Relaxed surfaces of Ca2F2CN2 (P-3m1)

Miller indices refer to the conventional cell with roughly a = 3.8 Å, c = 8.1 Å. A slab's termination, or an adsorbate's site, needn't be the most stable one. Unless it was free, the lattice is the bulk crystal's, which may come from another functional.

A (0001) slab (2 C, 4 Ca, 4 F and 4 N atoms), relaxed in r2SCAN+rVV10:
14
Lattice="3.7324 0 0 -1.8662 3.2323 0 0 0 29.6748" pbc="T T F"
F 1.866 1.077 7.475
Ca 0 2.155 8.342
N 0 0 9.558
C 0 0 10.786
N 0 0 12.014
Ca 1.866 1.077 13.222
F 0 2.155 14.068
F 1.866 1.077 15.607
Ca 0 2.155 16.452
N 0 0 17.66
C 0 0 18.888
N 0 0 20.117
Ca 1.866 1.077 21.333
F 0 2.155 22.2

A (10-11) slab (4 C, 8 Ca, 8 F and 8 N atoms), relaxed in r2SCAN+rVV10:
28
Lattice="3.7324 0 0 1.8662 8.7179 0 0 0 25.5968" pbc="T T F"
F 1.866 6.727 7.482
N 1.866 1.564 8.177
Ca 3.732 5.543 8.205
C 1.866 2.771 8.355
Ca 3.732 0.091 8.56
N 1.866 3.993 8.561
F 3.732 7.592 9.212
F 3.732 5.324 10.479
N 3.732 0.235 11.028
Ca 1.866 4.115 11.106
C 3.732 1.427 11.317
Ca 3.732 7.447 11.516
N 3.732 2.618 11.609
F 1.866 6.243 12.142
F 1.866 4.002 13.454
N 3.732 7.627 13.988
Ca 3.732 2.798 14.08
C 1.866 0.101 14.28
Ca 1.866 6.13 14.491
N 1.866 1.292 14.569
F 3.732 4.921 15.117
F 3.732 2.653 16.385
Ca 1.866 1.436 17.036
N 1.866 6.252 17.036
C 1.866 7.474 17.241
Ca 3.732 4.702 17.392
N 1.866 8.681 17.42
F 1.866 3.519 18.114

A (0001) slab (3 C, 6 Ca, 6 F and 6 N atoms), relaxed in r2SCAN+rVV10 with the first 9 atoms held:
21
Lattice="3.7324 0 0 -1.8662 3.2323 0 0 0 37.7714" pbc="T T F"
F 0 2.155 14.068
F 1.866 1.077 15.607
Ca 0 2.155 16.451
N 0 0 17.658
C 0 0 18.886
N 0 0 20.114
Ca 1.866 1.077 21.32
F 0 2.155 22.165
F 1.866 1.077 23.703
F 1.866 1.077 7.475
Ca 0 2.155 8.342
N 0 0 9.558
C 0 0 10.786
N 0 0 12.014
Ca 1.866 1.077 13.222
Ca 0 2.155 24.549
N 0 0 25.757
C 0 0 26.985
N 0 0 28.214
Ca 1.866 1.077 29.429
F 0 2.155 30.296
